Relaxed structures from a DFT study of interstitial H near the interface of pseudomorphic Al0.25Ga0.75N on GaN(0001)

They can include metastable forms and reference structures, such as a clean host or a free molecule. Learned potentials proposed many of the starting structures, and made any amorphous part.

A periodic cell (Al20Ga140HN160, charge +1), relaxed in HSE06:
321
Lattice="12.7344 0 0 0 11.0283 0 0 0 25.7721" pbc="T T T"
N 6.365 7.296 0.599
Ga 6.365 9.179 0.587
N 3.184 1.835 0.663
N 6.365 1.834 0.704
N 9.546 1.835 0.663
N 12.732 1.838 0.708
N 1.588 4.593 0.708
N 4.775 4.591 0.707
N 7.955 4.591 0.707
N 11.142 4.593 0.708
N 3.186 7.354 0.703
N 9.544 7.354 0.703
N 12.732 7.351 0.664
N 1.594 10.105 0.709
N 4.738 10.125 0.652
N 7.991 10.124 0.652
N 11.136 10.105 0.709
Ga 1.593 0.921 1.336
Ga 4.77 0.928 1.337
Ga 7.96 0.928 1.337
Ga 11.137 0.921 1.336
Ga 3.178 3.669 1.335
Ga 6.365 3.675 1.347
Ga 9.552 3.669 1.335
Ga 12.732 3.675 1.348
Ga 1.583 6.433 1.335
Ga 4.768 6.429 1.335
Ga 7.962 6.429 1.335
Ga 11.147 6.433 1.335
Ga 3.176 9.182 1.35
Ga 9.553 9.182 1.35
Ga 12.732 9.182 1.336
H 6.366 9.232 2.542
N 1.592 0.919 3.292
N 4.771 0.915 3.292
N 7.959 0.915 3.292
N 11.138 0.919 3.292
N 3.181 3.675 3.29
N 6.365 3.672 3.299
N 9.549 3.675 3.29
N 12.732 3.677 3.299
N 1.592 6.437 3.29
N 4.781 6.437 3.29
N 7.95 6.437 3.29
N 11.139 6.437 3.29
N 3.187 9.193 3.3
N 9.543 9.193 3.3
N 12.732 9.187 3.29
N 6.365 9.196 3.546
Ga 3.176 1.844 3.938
Ga 6.365 1.836 3.941
Ga 9.554 1.844 3.938
Ga 12.732 1.839 3.934
Ga 1.589 4.597 3.934
Ga 4.77 4.589 3.935
Ga 7.96 4.589 3.935
Ga 11.141 4.597 3.934
Ga 3.182 7.351 3.94
Ga 9.549 7.351 3.94
Ga 12.732 7.351 3.937
Ga 1.583 10.11 3.935
Ga 11.148 10.111 3.935
Ga 6.365 7.294 3.996
Ga 4.718 10.143 4.004
Ga 8.013 10.143 4.004
N 3.182 1.839 5.89
N 6.365 1.836 5.893
N 9.548 1.839 5.89
N 12.732 1.837 5.887
N 1.59 4.596 5.886
N 4.772 4.596 5.888
N 7.957 4.596 5.888
N 11.14 4.596 5.886
N 6.365 7.343 5.926
N 3.183 7.353 5.892
N 9.546 7.353 5.892
N 12.732 7.353 5.889
N 1.589 10.109 5.888
N 4.762 10.117 5.932
N 7.967 10.117 5.932
N 11.14 10.109 5.888
Ga 1.588 0.919 6.53
Ga 11.141 0.919 6.53
Ga 3.179 3.678 6.531
Ga 6.365 3.678 6.533
Ga 9.551 3.678 6.531
Ga 12.732 3.676 6.528
Ga 1.588 6.432 6.53
Ga 4.765 6.427 6.548
Ga 7.964 6.427 6.548
Ga 11.141 6.432 6.53
Ga 12.732 9.19 6.531
Ga 4.771 0.931 6.552
Ga 7.959 0.931 6.552
Ga 3.171 9.187 6.551
Ga 6.365 9.192 6.552
Ga 9.559 9.187 6.551
N 1.59 0.918 8.482
N 4.774 0.923 8.496
N 7.957 0.923 8.497
N 11.14 0.918 8.482
N 3.181 3.677 8.483
N 6.365 3.677 8.487
N 9.549 3.677 8.483
N 12.732 3.676 8.483
N 1.59 6.433 8.482
N 4.77 6.432 8.494
N 7.96 6.432 8.494
N 11.141 6.433 8.482
N 3.179 9.188 8.498
N 6.365 9.191 8.496
N 9.552 9.188 8.498
N 12.732 9.191 8.483
Ga 3.179 1.84 9.126
Ga 6.365 1.841 9.134
Ga 9.552 1.84 9.126
Ga 12.732 1.837 9.122
Ga 1.59 4.596 9.122
Ga 4.771 4.593 9.129
Ga 7.959 4.593 9.129
Ga 11.14 4.596 9.122
Ga 3.178 7.349 9.132
Ga 9.552 7.349 9.132
Ga 6.365 7.35 9.129
Ga 12.732 7.352 9.121
Ga 1.586 10.111 9.128
Ga 4.773 10.111 9.131
Ga 7.958 10.111 9.131
Ga 11.145 10.111 9.128
N 3.18 1.838 11.076
N 6.365 1.836 11.085
N 9.55 1.838 11.076
N 12.732 1.835 11.076
N 1.592 4.597 11.077
N 4.771 4.595 11.082
N 7.959 4.595 11.082
N 11.138 4.597 11.077
N 3.181 7.349 11.084
N 9.549 7.349 11.084
N 6.365 7.352 11.078
N 12.732 7.352 11.072
N 1.586 10.111 11.081
N 4.775 10.111 11.084
N 7.955 10.111 11.084
N 11.143 10.111 11.081
Ga 1.59 0.92 11.718
Ga 4.77 0.92 11.72
Ga 7.96 0.921 11.72
Ga 11.139 0.92 11.718
Ga 3.18 3.674 11.718
Ga 6.365 3.676 11.71
Ga 9.55 3.674 11.718
Ga 12.732 3.676 11.703
Ga 1.586 6.434 11.718
Ga 4.775 6.434 11.72
Ga 7.955 6.434 11.72
Ga 11.143 6.434 11.718
Ga 3.18 9.19 11.708
Ga 6.365 9.188 11.72
Ga 9.549 9.19 11.708
Ga 12.732 9.187 11.719
N 12.732 3.676 13.65
N 1.62 0.936 13.677
N 4.743 0.936 13.679
N 7.987 0.936 13.679
N 11.111 0.936 13.677
N 3.181 3.641 13.677
N 9.549 3.641 13.677
N 6.365 3.676 13.657
N 1.56 6.45 13.677
N 4.804 6.45 13.679
N 7.927 6.45 13.679
N 11.171 6.45 13.677
N 3.182 9.19 13.655
N 6.365 9.155 13.68
N 9.548 9.19 13.655
N 12.732 9.155 13.677
Al 3.181 1.838 14.277
Ga 6.365 1.839 14.292
Al 9.549 1.838 14.277
Ga 12.732 1.84 14.289
Ga 1.587 4.593 14.289
Ga 4.774 4.594 14.291
Ga 7.956 4.594 14.292
Ga 11.143 4.594 14.289
Ga 3.181 7.354 14.292
Al 6.365 7.352 14.28
Ga 9.549 7.354 14.292
Al 12.732 7.352 14.276
Ga 1.591 10.108 14.291
Ga 4.772 10.107 14.293
Ga 7.958 10.108 14.293
Ga 11.139 10.108 14.291
N 3.182 1.837 16.173
N 9.548 1.837 16.173
N 12.732 1.873 16.245
N 1.558 4.577 16.245
N 4.803 4.578 16.248
N 7.927 4.578 16.249
N 11.171 4.577 16.245
N 6.365 7.353 16.176
N 12.732 7.351 16.171
N 1.62 10.091 16.248
N 11.109 10.091 16.248
N 6.365 1.871 16.25
N 3.182 7.387 16.251
N 9.548 7.387 16.251
N 4.744 10.09 16.251
N 7.986 10.091 16.251
Ga 1.595 0.923 16.843
Ga 4.765 0.921 16.847
Ga 7.965 0.922 16.847
Ga 11.134 0.923 16.843
Ga 3.18 3.668 16.843
Al 6.365 3.676 16.839
Ga 9.55 3.668 16.843
Al 12.732 3.675 16.841
Ga 1.581 6.435 16.843
Ga 4.781 6.437 16.848
Ga 7.949 6.437 16.848
Ga 11.149 6.436 16.843
Al 3.182 9.19 16.844
Ga 6.365 9.181 16.85
Al 9.548 9.19 16.844
Ga 12.732 9.18 16.843
N 6.365 3.675 18.732
N 12.732 3.675 18.735
N 3.183 9.191 18.741
N 9.547 9.191 18.741
N 1.62 0.938 18.802
N 4.739 0.934 18.81
N 7.991 0.935 18.81
N 11.11 0.938 18.802
N 3.18 3.638 18.802
N 9.55 3.638 18.802
N 1.555 6.45 18.802
N 11.175 6.45 18.802
N 4.808 6.452 18.811
N 7.923 6.451 18.811
N 6.365 9.152 18.816
N 12.732 9.15 18.802
Al 3.177 1.839 19.397
Ga 6.365 1.847 19.394
Al 9.553 1.839 19.397
Ga 12.732 1.846 19.402
Ga 1.582 4.59 19.401
Ga 4.779 4.586 19.396
Ga 7.952 4.586 19.396
Ga 11.148 4.59 19.401
Ga 3.177 7.356 19.395
Al 6.365 7.352 19.409
Ga 9.553 7.356 19.395
Al 12.732 7.351 19.401
Ga 1.592 10.107 19.397
Ga 4.767 10.104 19.407
Ga 7.963 10.104 19.407
Ga 11.138 10.107 19.397
N 3.175 1.839 21.289
N 9.556 1.839 21.289
N 6.365 7.354 21.316
N 12.732 7.352 21.294
N 6.365 1.88 21.356
N 12.732 1.875 21.365
N 1.555 4.575 21.363
N 4.803 4.569 21.358
N 7.926 4.569 21.358
N 11.175 4.576 21.363
N 3.175 7.385 21.355
N 9.555 7.385 21.355
N 1.617 10.093 21.358
N 4.743 10.088 21.386
N 7.987 10.089 21.386
N 11.113 10.092 21.358
Ga 4.763 0.941 21.941
Ga 7.967 0.941 21.941
Ga 4.764 6.425 21.941
Ga 7.966 6.425 21.941
Al 3.165 9.182 21.945
Al 9.565 9.182 21.945
Ga 1.594 0.922 21.962
Ga 11.136 0.922 21.962
Ga 3.176 3.667 21.96
Al 6.365 3.678 21.96
Ga 9.554 3.667 21.96
Al 12.732 3.674 21.965
Ga 1.577 6.434 21.961
Ga 11.153 6.434 21.961
Ga 6.365 9.181 21.968
Ga 12.732 9.18 21.959
N 3.153 9.178 23.839
N 9.577 9.178 23.84
N 1.623 0.935 23.924
N 11.107 0.935 23.924
N 4.732 0.967 23.901
N 7.998 0.967 23.901
N 3.174 3.637 23.921
N 9.556 3.637 23.921
N 6.365 3.677 23.859
N 12.732 3.674 23.862
N 4.786 6.432 23.898
N 7.944 6.432 23.898
N 1.552 6.451 23.923
N 11.178 6.451 23.922
N 12.732 9.146 23.921
N 6.365 9.149 24.019
Ga 4.681 10.156 24.438
Ga 8.049 10.156 24.438
Al 3.168 1.848 24.534
Ga 6.365 1.85 24.52
Al 9.562 1.848 24.534
Ga 12.732 1.844 24.526
Ga 1.581 4.593 24.526
Ga 4.769 4.578 24.523
Ga 7.962 4.578 24.523
Ga 11.15 4.593 24.526
Ga 3.174 7.349 24.519
Al 6.365 7.258 24.452
Ga 9.557 7.349 24.519
Al 12.732 7.35 24.535
Ga 1.578 10.107 24.526
Ga 11.152 10.107 24.526

A periodic cell (Al20Ga140HN160, net moment 1 μB), relaxed in HSE06:
321
Lattice="12.7344 0 0 0 11.0283 0 0 0 25.7721" pbc="T T T"
N 6.345 7.339 0.646
N 3.18 1.834 0.666
N 6.362 1.842 0.709
N 9.549 1.84 0.665
N 12.731 1.836 0.71
N 1.587 4.591 0.71
N 4.771 4.589 0.709
N 7.954 4.595 0.711
N 11.144 4.589 0.709
N 0 7.35 0.664
N 9.566 7.342 0.69
N 3.177 7.352 0.709
N 1.591 10.105 0.71
N 4.772 10.105 0.711
N 7.958 10.128 0.69
N 11.136 10.105 0.71
Ga 1.593 0.918 1.333
Ga 4.768 0.919 1.333
Ga 7.96 0.928 1.33
Ga 11.133 0.919 1.333
Ga 3.179 3.666 1.333
Ga 6.363 3.677 1.346
Ga 9.548 3.671 1.333
Ga 12.732 3.672 1.346
Ga 1.584 6.433 1.333
Ga 4.771 6.431 1.33
Ga 7.951 6.442 1.327
Ga 11.151 6.43 1.33
Ga 3.181 9.188 1.346
Ga 6.371 9.179 1.327
Ga 9.54 9.184 1.34
Ga 12.73 9.182 1.333
H 7.946 8.263 2.245
N 1.59 0.918 3.292
N 4.766 0.92 3.292
N 7.957 0.918 3.29
N 11.141 0.92 3.292
N 3.179 3.673 3.291
N 6.361 3.67 3.3
N 9.55 3.668 3.292
N 12.732 3.675 3.299
N 1.586 6.432 3.291
N 4.772 6.431 3.291
N 7.954 6.412 3.31
N 11.142 6.431 3.29
N -0.001 9.186 3.291
N 3.177 9.188 3.3
N 6.347 9.195 3.31
N 9.563 9.197 3.316
Ga 3.178 1.839 3.932
Ga 6.362 1.832 3.929
Ga 9.55 1.833 3.932
Ga 12.733 1.838 3.929
Ga 1.589 4.595 3.928
Ga 4.771 4.593 3.929
Ga 7.957 4.575 3.937
Ga 11.139 4.593 3.929
Ga 3.179 7.349 3.929
Ga 6.358 7.346 3.94
Ga 9.553 7.346 3.937
Ga 12.732 7.35 3.932
Ga 1.587 10.108 3.929
Ga 4.758 10.116 3.937
Ga 7.955 10.113 3.937
Ga 11.154 10.115 3.936
N 3.179 1.837 5.888
N 6.363 1.834 5.887
N 9.548 1.835 5.888
N 12.731 1.836 5.886
N 1.589 4.594 5.886
N 4.772 4.593 5.886
N 7.956 4.588 5.892
N 11.139 4.593 5.886
N 3.18 7.35 5.886
N 6.363 7.349 5.893
N 9.548 7.349 5.891
N 12.731 7.35 5.888
N 1.588 10.107 5.887
N 4.768 10.109 5.892
N 7.955 10.108 5.891
N 11.143 10.109 5.892
Ga 1.588 0.917 6.523
Ga 4.771 0.918 6.526
Ga 7.955 0.918 6.525
Ga 11.141 0.918 6.525
Ga 3.179 3.675 6.523
Ga 6.362 3.672 6.525
Ga 9.549 3.672 6.525
Ga 12.731 3.674 6.522
Ga 1.589 6.431 6.522
Ga 4.77 6.43 6.525
Ga 7.956 6.428 6.523
Ga 11.14 6.43 6.525
Ga 3.178 9.187 6.525
Ga 6.362 9.189 6.524
Ga 9.549 9.189 6.523
Ga 12.732 9.188 6.525
N 1.588 0.917 8.479
N 4.772 0.917 8.48
N 7.955 0.917 8.48
N 11.139 0.917 8.48
N 3.18 3.674 8.478
N 6.363 3.673 8.482
N 9.548 3.674 8.48
N 12.731 3.674 8.481
N 1.588 6.431 8.478
N 4.771 6.43 8.48
N 7.956 6.43 8.479
N 11.139 6.43 8.48
N 3.179 9.188 8.483
N 6.363 9.188 8.479
N 9.547 9.188 8.481
N 12.731 9.188 8.48
Ga 3.18 1.836 9.114
Ga 6.364 1.834 9.117
Ga 9.547 1.836 9.115
Ga 12.731 1.835 9.116
Ga 1.589 4.594 9.115
Ga 4.77 4.593 9.117
Ga 7.957 4.593 9.116
Ga 11.138 4.593 9.116
Ga 3.18 7.348 9.117
Ga 6.364 7.35 9.113
Ga 9.547 7.349 9.116
Ga 12.731 7.35 9.114
Ga 1.587 10.108 9.117
Ga 4.773 10.108 9.116
Ga 7.954 10.108 9.116
Ga 11.14 10.108 9.116
N 3.18 1.836 11.067
N 6.364 1.833 11.073
N 9.547 1.836 11.068
N 12.731 1.833 11.073
N 1.591 4.594 11.072
N 4.769 4.594 11.073
N 7.958 4.594 11.072
N 11.137 4.594 11.073
N 3.18 7.347 11.073
N 6.364 7.35 11.067
N 9.547 7.347 11.072
N 12.731 7.35 11.068
N 1.586 10.109 11.073
N 4.774 10.108 11.073
N 7.953 10.108 11.072
N 11.142 10.108 11.073
Ga 1.59 0.918 11.711
Ga 4.77 0.918 11.711
Ga 7.957 0.918 11.711
Ga 11.137 0.918 11.711
Ga 3.18 3.672 11.711
Ga 6.364 3.674 11.699
Ga 9.547 3.672 11.711
Ga 12.731 3.674 11.699
Ga 1.586 6.432 11.711
Ga 4.774 6.432 11.71
Ga 7.954 6.432 11.71
Ga 11.141 6.432 11.71
Ga 3.18 9.188 11.699
Ga 6.364 9.186 11.71
Ga 9.547 9.188 11.699
Ga 12.731 9.186 11.711
N 6.364 3.674 13.647
N 12.731 3.674 13.647
N 3.18 9.188 13.647
N 9.547 9.188 13.647
N 1.618 0.934 13.671
N 4.742 0.934 13.671
N 7.986 0.934 13.671
N 11.109 0.934 13.671
N 3.18 3.639 13.671
N 9.547 3.639 13.671
N 1.558 6.448 13.671
N 4.802 6.448 13.671
N 7.925 6.448 13.67
N 11.169 6.448 13.671
N 6.364 9.153 13.671
N 12.731 9.153 13.671
Al 3.18 1.836 14.273
Ga 6.364 1.838 14.287
Al 9.547 1.836 14.273
Ga 12.731 1.838 14.287
Ga 1.587 4.592 14.287
Ga 4.773 4.592 14.287
Ga 7.954 4.592 14.287
Ga 11.141 4.592 14.287
Ga 3.18 7.352 14.287
Al 6.364 7.35 14.273
Ga 9.547 7.352 14.287
Al 12.731 7.35 14.273
Ga 1.59 10.106 14.287
Ga 4.77 10.106 14.287
Ga 7.957 10.106 14.287
Ga 11.137 10.106 14.287
N 3.18 1.836 16.168
N 9.548 1.836 16.168
N 6.364 1.871 16.243
N 12.731 1.871 16.243
N 1.558 4.575 16.243
N 4.802 4.575 16.243
N 7.925 4.575 16.243
N 11.17 4.575 16.243
N 3.18 7.385 16.243
N 6.364 7.35 16.168
N 9.547 7.385 16.243
N 12.731 7.35 16.168
N 1.619 10.09 16.243
N 4.742 10.089 16.243
N 7.986 10.09 16.243
N 11.109 10.089 16.243
Ga 1.596 0.921 16.847
Ga 4.765 0.921 16.846
Ga 7.963 0.921 16.846
Ga 11.132 0.921 16.846
Ga 3.18 3.665 16.846
Al 6.364 3.674 16.842
Ga 9.547 3.666 16.846
Al 12.731 3.674 16.842
Ga 1.581 6.435 16.846
Ga 4.779 6.435 16.846
Ga 7.948 6.435 16.846
Ga 11.147 6.435 16.846
Al 3.18 9.188 16.842
Ga 6.364 9.18 16.846
Al 9.547 9.188 16.842
Ga 12.731 9.18 16.846
N 6.364 3.674 18.733
N 12.731 3.674 18.734
N 3.18 9.188 18.734
N 9.547 9.188 18.734
N 1.621 0.935 18.803
N 4.739 0.936 18.803
N 7.988 0.936 18.803
N 11.107 0.935 18.803
N 3.18 3.636 18.803
N 9.547 3.636 18.802
N 1.556 6.449 18.803
N 4.804 6.449 18.803
N 7.923 6.449 18.802
N 11.172 6.449 18.803
N 6.363 9.151 18.803
N 12.731 9.151 18.803
Al 3.18 1.836 19.406
Ga 6.363 1.844 19.406
Al 9.548 1.836 19.405
Ga 12.731 1.843 19.407
Ga 1.582 4.589 19.407
Ga 4.779 4.589 19.406
Ga 7.949 4.589 19.406
Ga 11.146 4.589 19.406
Al 6.364 7.35 19.405
Ga 3.18 7.358 19.406
Ga 9.548 7.358 19.406
Al 12.732 7.35 19.405
Ga 1.595 10.103 19.407
Ga 4.765 10.103 19.406
Ga 7.962 10.104 19.406
Ga 11.133 10.103 19.406
N 3.18 1.835 21.296
N 9.549 1.837 21.294
N 6.363 7.35 21.294
N 12.732 7.351 21.294
N 6.363 1.874 21.364
N 12.731 1.873 21.366
N 1.556 4.574 21.365
N 4.804 4.573 21.364
N 7.923 4.573 21.363
N 11.172 4.573 21.364
N 3.179 7.388 21.364
N 9.548 7.387 21.363
N 1.621 10.088 21.366
N 4.739 10.089 21.364
N 7.988 10.089 21.363
N 11.108 10.089 21.364
Ga 1.596 0.921 21.969
Ga 4.764 0.921 21.969
Ga 7.963 0.924 21.965
Ga 11.132 0.921 21.969
Ga 3.18 3.665 21.969
Al 6.364 3.674 21.969
Ga 9.548 3.666 21.968
Al 12.731 3.673 21.97
Ga 1.581 6.435 21.968
Ga 4.778 6.434 21.964
Ga 7.948 6.435 21.965
Ga 11.149 6.434 21.965
Al 3.18 9.188 21.97
Ga 6.363 9.18 21.965
Al 9.548 9.188 21.966
Ga 12.731 9.179 21.969
N 1.623 0.936 23.926
N 4.738 0.936 23.926
N 7.99 0.942 23.92
N 11.105 0.936 23.926
N 3.18 3.633 23.926
N 9.548 3.636 23.925
N 6.364 3.675 23.863
N 12.731 3.672 23.863
N 1.554 6.45 23.925
N 4.802 6.448 23.919
N 11.178 6.449 23.919
N 7.921 6.45 23.92
N 6.363 9.149 23.92
N 12.731 9.148 23.926
N 3.18 9.188 23.864
N 9.548 9.189 23.858
Al 3.18 1.835 24.538
Ga 6.364 1.842 24.527
Al 9.548 1.838 24.536
Ga 12.731 1.84 24.528
Ga 1.584 4.59 24.528
Ga 4.775 4.59 24.527
Ga 7.951 4.592 24.528
Ga 11.145 4.59 24.527
Al 6.36 7.348 24.525
Al 12.732 7.35 24.536
Ga 3.18 7.354 24.527
Ga 9.551 7.353 24.515
Ga 1.593 10.104 24.528
Ga 4.769 10.104 24.528
Ga 7.96 10.109 24.516
Ga 11.134 10.104 24.528

A periodic cell (Al20Ga140HN160, charge -1), relaxed in HSE06:
321
Lattice="12.7344 0 0 0 11.0283 0 0 0 25.7721" pbc="T T T"
N 6.291 7.31 0.6
N 9.619 7.314 0.645
N 7.958 10.193 0.647
N 3.182 1.823 0.674
N 12.73 1.825 0.718
N 6.358 1.865 0.715
N 9.554 1.863 0.669
N 1.587 4.584 0.716
N 4.761 4.582 0.713
N 7.954 4.638 0.732
N 11.156 4.581 0.712
N 0.012 7.348 0.666
N 3.167 7.351 0.712
N 1.591 10.098 0.72
N 4.804 10.088 0.733
N 11.105 10.088 0.732
Ga 1.594 0.909 1.339
Ga 4.782 0.903 1.338
Ga 7.961 0.947 1.323
Ga 11.12 0.903 1.337
Ga 3.181 3.656 1.337
Ga 9.539 3.695 1.338
Ga 1.584 6.432 1.338
Ga 4.763 6.427 1.324
Ga 11.162 6.426 1.323
Ga 12.712 9.182 1.337
Ga 6.373 3.702 1.352
Ga 12.732 3.661 1.351
Ga 7.95 6.56 1.372
Ga 6.47 9.122 1.372
Ga 9.443 9.13 1.381
Ga 3.201 9.188 1.351
H 7.945 8.265 2.024
N 1.59 0.919 3.301
N 4.761 0.924 3.301
N 7.957 0.915 3.293
N 11.145 0.923 3.3
N 3.178 3.675 3.298
N 6.359 3.665 3.31
N 9.552 3.663 3.302
N 12.732 3.676 3.306
N 1.586 6.433 3.299
N 4.775 6.433 3.293
N 11.139 6.433 3.292
N 0.003 9.186 3.3
N 3.172 9.188 3.309
N 7.954 6.381 3.357
N 6.319 9.211 3.357
N 9.586 9.211 3.359
Ga 3.179 1.841 3.933
Ga 6.362 1.827 3.927
Ga 9.549 1.828 3.93
Ga 12.731 1.839 3.93
Ga 1.589 4.596 3.929
Ga 4.775 4.596 3.928
Ga 7.957 4.568 3.948
Ga 11.134 4.596 3.927
Ga 3.184 7.35 3.928
Ga 6.375 7.356 3.934
Ga 9.536 7.354 3.93
Ga 12.727 7.351 3.93
Ga 1.587 10.105 3.929
Ga 4.752 10.119 3.948
Ga 7.953 10.096 3.93
Ga 11.158 10.117 3.945
N 3.178 1.839 5.895
N 6.361 1.832 5.893
N 9.549 1.832 5.895
N 12.732 1.838 5.893
N 1.588 4.595 5.891
N 4.771 4.593 5.893
N 7.956 4.578 5.913
N 11.139 4.593 5.892
N 3.18 7.35 5.892
N 6.361 7.348 5.903
N 9.549 7.348 5.901
N 12.731 7.35 5.894
N 1.587 10.108 5.894
N 4.759 10.114 5.913
N 7.955 10.109 5.901
N 11.15 10.113 5.91
Ga 1.587 0.917 6.522
Ga 4.769 0.92 6.529
Ga 7.955 0.915 6.523
Ga 11.142 0.919 6.527
Ga 3.179 3.676 6.522
Ga 6.361 3.668 6.527
Ga 9.55 3.669 6.527
Ga 12.731 3.676 6.521
Ga 1.588 6.432 6.52
Ga 4.772 6.431 6.523
Ga 7.955 6.426 6.518
Ga 11.138 6.431 6.522
Ga -0.001 9.188 6.528
Ga 3.176 9.187 6.529
Ga 6.36 9.19 6.518
Ga 9.55 9.189 6.518
N 1.587 0.917 8.484
N 4.77 0.919 8.489
N 7.955 0.918 8.485
N 11.14 0.918 8.488
N 3.179 3.675 8.483
N 6.361 3.672 8.49
N 9.549 3.672 8.488
N 12.731 3.674 8.485
N 1.588 6.43 8.482
N 4.769 6.43 8.485
N 7.955 6.429 8.484
N 11.14 6.429 8.484
N 3.177 9.186 8.491
N 6.362 9.189 8.484
N 9.548 9.188 8.486
N 12.732 9.187 8.488
Ga 3.179 1.837 9.114
Ga 6.363 1.834 9.118
Ga 9.547 1.835 9.115
Ga 12.731 1.835 9.116
Ga 1.589 4.594 9.114
Ga 4.769 4.593 9.116
Ga 7.956 4.593 9.113
Ga 11.138 4.593 9.116
Ga 3.179 7.347 9.116
Ga 6.364 7.35 9.109
Ga 9.546 7.348 9.111
Ga 12.731 7.349 9.113
Ga 1.587 10.108 9.118
Ga 4.772 10.107 9.114
Ga 7.954 10.107 9.112
Ga 11.14 10.107 9.114
N 3.179 1.836 11.07
N 6.363 1.832 11.077
N 9.547 1.835 11.072
N 12.731 1.833 11.076
N 1.59 4.594 11.074
N 4.769 4.594 11.076
N 7.957 4.593 11.074
N 11.137 4.594 11.076
N 3.179 7.346 11.076
N 6.363 7.349 11.068
N 9.547 7.347 11.073
N 12.731 7.349 11.07
N 1.585 10.109 11.077
N 4.773 10.108 11.075
N 7.953 10.108 11.074
N 11.142 10.108 11.075
Ga 1.59 0.918 11.711
Ga 4.769 0.917 11.709
Ga 7.957 0.917 11.71
Ga 11.137 0.917 11.709
Ga 3.179 3.672 11.71
Ga 6.363 3.674 11.697
Ga 9.547 3.671 11.709
Ga 12.731 3.674 11.698
Ga 1.586 6.431 11.71
Ga 4.774 6.432 11.709
Ga 7.953 6.432 11.707
Ga 11.14 6.432 11.709
Ga 3.18 9.188 11.698
Ga 6.363 9.185 11.707
Ga 9.547 9.188 11.696
Ga 12.73 9.185 11.709
N 6.363 3.674 13.646
N 12.731 3.673 13.647
N 3.179 9.188 13.647
N 9.547 9.188 13.646
N 1.618 0.934 13.671
N 4.741 0.934 13.671
N 7.985 0.934 13.671
N 11.109 0.934 13.671
N 3.179 3.639 13.671
N 9.547 3.639 13.67
N 1.558 6.448 13.671
N 4.801 6.448 13.67
N 7.925 6.448 13.669
N 11.169 6.448 13.67
N 6.363 9.153 13.67
N 12.73 9.153 13.671
Al 3.18 1.835 14.273
Ga 6.363 1.837 14.286
Al 9.547 1.835 14.272
Ga 12.731 1.837 14.287
Ga 1.586 4.591 14.287
Ga 4.773 4.592 14.286
Ga 7.954 4.592 14.285
Ga 11.141 4.592 14.286
Al 6.363 7.35 14.271
Al 12.731 7.35 14.272
Ga 3.18 7.352 14.286
Ga 9.547 7.352 14.285
Ga 1.589 10.106 14.287
Ga 4.77 10.106 14.286
Ga 7.957 10.106 14.285
Ga 11.137 10.106 14.286
N 3.179 1.835 16.167
N 9.548 1.836 16.165
N 6.363 1.871 16.24
N 12.732 1.87 16.242
N 1.558 4.575 16.242
N 4.801 4.575 16.241
N 7.925 4.575 16.239
N 11.17 4.575 16.241
N 6.363 7.35 16.165
N 3.18 7.385 16.241
N 9.548 7.385 16.24
N 12.731 7.35 16.166
N 1.619 10.09 16.241
N 4.741 10.089 16.241
N 7.986 10.09 16.24
N 11.109 10.089 16.241
Ga 1.596 0.92 16.849
Ga 4.764 0.921 16.847
Ga 7.963 0.922 16.846
Ga 11.132 0.921 16.847
Ga 3.18 3.664 16.848
Al 6.363 3.674 16.84
Ga 9.547 3.665 16.845
Al 12.731 3.673 16.843
Ga 1.581 6.434 16.847
Ga 4.779 6.435 16.846
Ga 7.948 6.435 16.844
Ga 11.147 6.435 16.846
Al 3.179 9.188 16.842
Ga 6.363 9.18 16.845
Al 9.548 9.188 16.841
Ga 12.731 9.18 16.846
N 6.363 3.674 18.728
N 12.732 3.672 18.733
N 3.179 9.189 18.731
N 9.548 9.189 18.729
N 1.621 0.935 18.804
N 4.739 0.936 18.8
N 7.988 0.938 18.799
N 11.108 0.936 18.799
N 3.179 3.634 18.801
N 9.548 3.637 18.797
N 1.556 6.448 18.799
N 4.803 6.449 18.799
N 7.923 6.449 18.796
N 11.174 6.449 18.799
N 6.363 9.151 18.797
N 12.732 9.151 18.799
Al 3.18 1.834 19.412
Ga 6.362 1.846 19.409
Al 9.549 1.838 19.407
Ga 12.731 1.843 19.414
Ga 1.582 4.588 19.412
Ga 4.779 4.587 19.407
Ga 7.949 4.588 19.406
Ga 11.146 4.587 19.408
Ga 3.179 7.359 19.408
Al 6.364 7.35 19.403
Ga 9.548 7.358 19.405
Al 12.733 7.351 19.406
Ga 1.596 10.102 19.414
Ga 4.764 10.104 19.409
Ga 7.963 10.104 19.406
Ga 11.134 10.104 19.409
N 3.181 1.833 21.298
N 9.553 1.84 21.291
N 6.362 7.349 21.285
N 0.001 7.353 21.29
N 6.36 1.877 21.36
N 12.732 1.871 21.367
N 1.557 4.573 21.365
N 4.804 4.57 21.358
N 7.923 4.573 21.357
N 11.174 4.57 21.359
N 3.177 7.391 21.359
N 9.551 7.387 21.354
N 1.621 10.087 21.368
N 4.738 10.09 21.36
N 7.989 10.093 21.355
N 11.11 10.09 21.359
Ga 1.597 0.919 21.98
Ga 4.766 0.919 21.981
Ga 7.964 0.93 21.964
Ga 11.13 0.919 21.98
Ga 3.181 3.662 21.976
Al 6.365 3.677 21.977
Ga 9.546 3.668 21.977
Al 12.731 3.671 21.976
Ga 1.581 6.436 21.974
Ga 4.775 6.433 21.96
Ga 7.948 6.435 21.964
Ga 11.153 6.433 21.962
Al 3.183 9.189 21.98
Ga 6.363 9.18 21.965
Al 9.549 9.19 21.965
Ga 12.729 9.18 21.98
N 9.548 9.19 23.845
N 1.624 0.933 23.931
N 4.743 0.933 23.933
N 11.102 0.934 23.933
N 7.991 0.96 23.904
N 3.18 3.627 23.928
N 9.546 3.646 23.929
N -0.001 3.667 23.866
N 6.367 3.684 23.866
N 1.556 6.447 23.925
N 4.791 6.442 23.9
N 11.191 6.443 23.902
N 7.921 6.455 23.905
N 6.366 9.149 23.906
N 12.728 9.149 23.932
N 3.185 9.189 23.87
Al 3.184 1.828 24.548
Al 9.546 1.847 24.544
Ga 12.729 1.834 24.54
Ga 6.367 1.85 24.537
Ga 1.585 4.586 24.536
Ga 4.776 4.591 24.534
Ga 11.147 4.592 24.534
Al -0.001 7.348 24.541
Al 6.35 7.343 24.514
Ga 9.56 7.35 24.506
Ga 3.182 7.354 24.534
Ga 1.594 10.099 24.542
Ga 7.961 10.123 24.507
Ga 7.951 4.612 24.557
Ga 4.785 10.096 24.559
Ga 11.119 10.096 24.558
